Relaxed structures: Pm-3m ErMg(100) on Fm-3m TiC(100)

5 cells of ErMg(100) on 8 of TiC(100), with [02-1] along [001]; the film is strained by +3.2% and +3.2% in the plane and −3.6% along its normal. The learned potential PET-MAD placed the film on the substrate, for up to three pairs of terminations. DFT then relaxed up to 6 Å on each side of the interface, with the rest of the substrate held and the rest of the film rigid, and the same atoms of each slab alone.

The interface (48 C, 20 Er, 20 Mg and 48 Ti atoms), relaxed in r2SCAN+rVV10:
136
Lattice="6.1178 6.1178 0 -6.1178 6.1178 0 0 0 40.32" pbc="T T F"
C -0.001 0 7.055
C -3.06 3.059 7.055
C -0.001 3.059 7.055
C 3.058 3.059 7.055
C -3.06 6.118 7.055
C -0.001 6.118 7.055
C 3.058 6.118 7.055
C -0.001 9.177 7.055
Ti -1.531 1.53 7.156
Ti 1.528 1.53 7.156
Ti -4.59 4.589 7.156
Ti -1.531 4.589 7.156
Ti 1.528 4.589 7.156
Ti 4.587 4.589 7.156
Ti -1.531 7.648 7.156
Ti 1.528 7.648 7.156
Ti -0.001 0.002 9.245
C 1.528 1.529 9.228
Ti -3.06 3.061 9.245
Ti -0.001 3.061 9.245
Ti 3.058 3.061 9.245
C -1.531 4.588 9.228
C 1.528 4.588 9.228
C 4.587 4.588 9.228
Ti -3.06 6.12 9.245
Ti -0.001 6.12 9.245
Ti 3.058 6.12 9.245
C -1.531 7.647 9.228
C 1.528 7.647 9.228
C 4.587 7.647 9.228
Ti -0.001 9.178 9.245
C 1.528 10.706 9.228
C 0 -0.001 11.382
Ti -1.53 1.532 11.389
Ti 1.528 1.532 11.389
C -3.059 3.058 11.382
C 0 3.058 11.382
C 3.059 3.058 11.382
Ti -4.589 4.591 11.389
Ti -1.53 4.591 11.389
Ti 1.528 4.591 11.389
Ti 4.587 4.591 11.389
C -3.059 6.117 11.382
C 0 6.117 11.382
C 3.058 6.117 11.382
Ti -1.53 7.65 11.389
Ti 1.528 7.649 11.389
C 0 9.176 11.382
C 1.523 1.538 13.548
Ti -0.004 3.067 13.527
Ti 3.057 3.075 13.525
Ti -3.055 6.121 13.513
Ti 0.009 6.129 13.533
Ti 3.055 6.126 13.543
Ti 6.109 6.122 13.529
Ti 0.007 9.181 13.527
Ti 3.061 9.171 13.534
C -4.584 4.587 13.556
C -1.524 4.595 13.559
C 1.528 4.599 13.564
C 4.587 4.597 13.565
C 4.585 7.647 13.562
C -1.524 7.661 13.554
C 1.534 7.651 13.565
Ti 1.515 1.544 15.624
Ti -4.572 4.589 15.643
Ti -1.521 4.602 15.649
Ti -1.517 7.678 15.638
C -3.037 3.071 15.742
C -0.01 3.071 15.726
C 3.043 3.074 15.712
Ti 1.517 4.617 15.681
Ti 4.582 4.598 15.673
C -3.052 6.14 15.662
Ti 4.583 7.642 15.688
Ti 1.542 7.653 15.698
C 0.009 9.195 15.733
C 0.008 12.222 15.722
C -0.007 6.144 15.752
C 3.057 6.119 15.775
Ti -3.051 6.191 17.624
Ti 2.995 3.046 17.722
Ti -6.062 6.085 17.747
Ti -0.014 3.047 17.75
Ti -3.005 3.079 17.795
Ti -0.05 6.196 17.813
Ti 0.03 9.204 17.763
C 1.505 1.518 17.909
Ti 3.051 6.099 17.874
C -1.503 1.512 17.982
C -4.502 4.603 18.027
C 1.5 4.577 18.025
C -1.567 7.722 17.981
C 1.531 7.678 17.99
C -1.523 4.66 18.095
C -1.516 10.706 18.055
Er -3.045 5.319 20.108
Er -0.947 1.11 20.245
Er -1.783 9.72 20.219
Er 0.773 4.584 20.277
Er 1.681 8.084 20.297
Mg 1.852 2.008 21.994
Mg -0.766 6.96 22.034
Mg 0.559 10.774 22.095
Mg -1.924 3.328 22.195
Mg 3.043 5.843 22.155
Er 0.578 4.551 23.806
Er -3.115 5.785 23.846
Er 1.72 8.247 23.846
Er -1.894 9.456 23.807
Er -0.634 0.914 23.855
Mg 1.779 2.12 25.597
Mg -1.892 3.344 25.597
Mg 3.003 5.791 25.597
Mg -0.668 7.015 25.597
Mg 0.555 10.685 25.597
Er -0.668 0.897 27.404
Er 0.555 4.567 27.404
Er -3.115 5.791 27.404
Er 1.779 8.238 27.404
Er -1.892 9.462 27.404
Mg 1.78 2.12 29.226
Mg -1.891 3.343 29.226
Mg 3.004 5.79 29.226
Mg -0.667 7.014 29.226
Mg 0.556 10.684 29.226
Er -0.669 0.895 31.093
Er 0.555 4.566 31.093
Er -3.116 5.789 31.093
Er 1.778 8.236 31.093
Er -1.893 9.46 31.093
Mg 1.781 2.116 32.987
Mg -1.89 3.34 32.987
Mg 3.004 5.787 32.987
Mg -0.667 7.01 32.987
Mg 0.557 10.681 32.987

The strained slab of Pm-3m ErMg(100) alone (20 Er and 20 Mg atoms), relaxed in r2SCAN+rVV10:
40
Lattice="6.1178 6.1178 0 -6.1178 6.1178 0 0 0 25.92" pbc="T T F"
Er -0.626 1.034 6.732
Er 0.597 4.704 6.732
Er -3.074 5.928 6.732
Er 1.821 8.375 6.732
Er -1.85 9.599 6.732
Mg 1.821 2.257 8.44
Mg -1.85 3.481 8.44
Mg 3.044 5.928 8.44
Mg -0.627 7.151 8.44
Mg 0.597 10.822 8.44
Er -0.627 1.034 10.218
Er 0.597 4.704 10.218
Er -3.074 5.928 10.218
Er 1.821 8.375 10.218
Er -1.85 9.599 10.218
Mg 1.82 2.257 12.013
Mg -1.85 3.481 12.013
Mg 3.044 5.928 12.013
Mg -0.627 7.151 12.013
Mg 0.597 10.822 12.013
Er -0.627 1.033 13.819
Er 0.597 4.704 13.819
Er -3.074 5.928 13.819
Er 1.82 8.375 13.819
Er -1.85 9.598 13.819
Mg 1.821 2.256 15.642
Mg -1.849 3.48 15.642
Mg 3.045 5.927 15.642
Mg -0.626 7.15 15.642
Mg 0.598 10.821 15.642
Er -0.627 1.032 17.509
Er 0.596 4.702 17.509
Er -3.075 5.926 17.509
Er 1.82 8.373 17.509
Er -1.851 9.597 17.509
Mg 1.822 2.253 19.402
Mg -1.849 3.476 19.402
Mg 3.046 5.923 19.402
Mg -0.625 7.147 19.402
Mg 0.598 10.818 19.402

The interface (48 C, 20 Er, 20 Mg and 48 Ti atoms), relaxed in r2SCAN+rVV10:
136
Lattice="6.1178 6.1178 0 -6.1178 6.1178 0 0 0 40.32" pbc="T T F"
C -0.001 0 7.378
C -3.06 3.059 7.378
C -0.001 3.059 7.378
C 3.058 3.059 7.378
C -3.06 6.118 7.378
C -0.001 6.118 7.378
C 3.058 6.118 7.378
C -0.001 9.177 7.378
Ti -1.531 1.53 7.479
Ti 1.528 1.53 7.479
Ti -4.59 4.589 7.479
Ti -1.531 4.589 7.479
Ti 1.528 4.589 7.479
Ti 4.587 4.589 7.479
Ti -1.531 7.648 7.479
Ti 1.528 7.648 7.479
Ti -0.001 0.002 9.568
C 1.528 1.529 9.552
Ti -3.06 3.061 9.568
Ti -0.001 3.061 9.568
Ti 3.058 3.061 9.568
C -1.531 4.588 9.552
C 1.528 4.588 9.552
C 4.587 4.588 9.552
Ti -3.06 6.12 9.568
Ti -0.001 6.12 9.568
Ti 3.058 6.12 9.568
C -1.531 7.647 9.552
C 1.528 7.647 9.552
C 4.587 7.647 9.552
Ti -0.001 9.178 9.568
C 1.528 10.706 9.552
C 0 -0.001 11.705
Ti -1.53 1.532 11.713
Ti 1.528 1.532 11.713
C -3.059 3.058 11.705
C 0 3.058 11.705
C 3.059 3.058 11.705
Ti -4.589 4.591 11.713
Ti -1.53 4.591 11.713
Ti 1.528 4.591 11.713
Ti 4.587 4.591 11.713
C -3.059 6.117 11.705
C 0 6.117 11.705
C 3.058 6.117 11.705
Ti -1.53 7.65 11.713
Ti 1.528 7.649 11.713
C 0 9.176 11.705
C 1.527 1.532 13.869
Ti -3.062 3.064 13.861
Ti -0.004 3.061 13.857
Ti 3.058 3.063 13.861
C -4.59 4.592 13.888
C -1.535 4.587 13.869
C 1.532 4.592 13.874
C 4.593 4.594 13.884
Ti -3.063 6.119 13.861
Ti 0.001 6.124 13.862
Ti 3.06 6.123 13.859
Ti 6.115 6.117 13.856
C 4.585 7.647 13.892
C -1.529 7.653 13.869
C 1.531 7.654 13.876
Ti 0.001 9.183 13.859
Ti 1.518 1.528 15.994
C -0.01 3.06 16.039
C 3.062 3.071 16.036
Ti -4.593 4.593 16.005
Ti -1.537 4.592 16.001
Ti 1.53 4.596 15.992
Ti 4.591 4.602 16.002
C -3.067 6.118 16.033
C 0.003 6.124 16.03
Ti 4.586 7.647 15.992
Ti -1.526 7.656 15.994
Ti 1.538 7.658 16.008
C -3.059 3.061 16.069
C 3.066 6.127 16.058
C 6.106 6.12 16.076
C 0.001 9.193 16.057
C 1.532 1.546 18.137
Ti -0.006 3.069 18.083
Ti 3.058 3.06 18.084
Ti -3.061 6.136 18.083
Ti 0.001 6.128 18.081
Ti 3.052 6.114 18.115
Ti 0.005 9.187 18.112
Ti -0.003 0.007 18.152
Ti -3.058 3.071 18.151
C -1.533 4.602 18.184
C 1.531 4.581 18.199
C 1.525 7.646 18.204
C -1.525 7.655 18.161
C -1.528 1.534 18.446
C -4.585 4.602 18.362
C 4.584 4.589 18.379
Mg -4.475 7.588 20.237
Mg -1.685 4.932 20.324
Mg -1.305 7.865 20.308
Mg 1.212 4.353 20.364
Mg 1.737 7.367 20.358
Er 4.237 4.795 20.794
Er 1.431 10.478 20.807
Er -1.336 1.933 20.888
Er 0.013 6.11 22.593
Er -3.04 6.846 22.623
Mg -0.803 8.998 23.361
Mg 1.455 3.395 23.522
Mg -2.224 4.041 23.46
Mg 2.873 7.149 23.546
Mg 0.071 12.127 23.49
Er -0.961 2.23 25.621
Er 3.934 4.677 25.621
Er 0.263 5.9 25.621
Er -3.408 7.124 25.621
Er 1.487 9.571 25.621
Mg 1.487 3.453 27.427
Mg -2.184 4.677 27.427
Mg -5.855 5.9 27.427
Mg 2.71 7.124 27.427
Mg -0.96 8.348 27.427
Er -0.964 2.231 29.295
Er 3.93 4.678 29.295
Er 0.259 5.902 29.295
Er -3.411 7.125 29.295
Er 1.483 9.572 29.295
Mg 1.488 3.456 31.144
Mg -2.183 4.68 31.144
Mg -5.853 5.903 31.144
Mg 2.712 7.127 31.144
Mg -0.959 8.35 31.144
Er -0.96 2.229 32.921
Er 3.934 4.676 32.921
Er 0.263 5.9 32.921
Er -3.407 7.124 32.921
Er 1.487 9.571 32.921

The strained slab of Pm-3m ErMg(100) alone (20 Er and 20 Mg atoms), relaxed in r2SCAN+rVV10:
40
Lattice="6.1178 6.1178 0 -6.1178 6.1178 0 0 0 25.92" pbc="T T F"
Mg 1.478 3.51 6.63
Mg -2.196 4.733 6.629
Mg -5.864 5.956 6.63
Mg 2.701 7.182 6.63
Mg -0.97 8.408 6.63
Er -0.97 2.288 8.537
Er 3.923 4.735 8.537
Er 0.252 5.958 8.536
Er -3.417 7.181 8.537
Er 1.477 9.628 8.537
Mg 1.476 3.511 10.334
Mg -2.194 4.735 10.334
Mg -5.865 5.958 10.334
Mg 2.7 7.182 10.334
Mg -0.971 8.405 10.334
Er -0.971 2.288 12.105
Er 3.923 4.735 12.105
Er 0.253 5.959 12.105
Er -3.418 7.182 12.105
Er 1.476 9.629 12.105
Mg 1.476 3.511 13.911
Mg -2.194 4.735 13.911
Mg -5.865 5.959 13.911
Mg 2.7 7.182 13.911
Mg -0.971 8.406 13.911
Er -0.975 2.289 15.778
Er 3.92 4.736 15.778
Er 0.249 5.96 15.778
Er -3.422 7.183 15.778
Er 1.472 9.63 15.778
Mg 1.478 3.514 17.627
Mg -2.193 4.738 17.627
Mg -5.864 5.961 17.627
Mg 2.701 7.185 17.627
Mg -0.969 8.409 17.627
Er -0.971 2.288 19.405
Er 3.924 4.735 19.405
Er 0.253 5.958 19.405
Er -3.418 7.182 19.405
Er 1.476 9.629 19.405
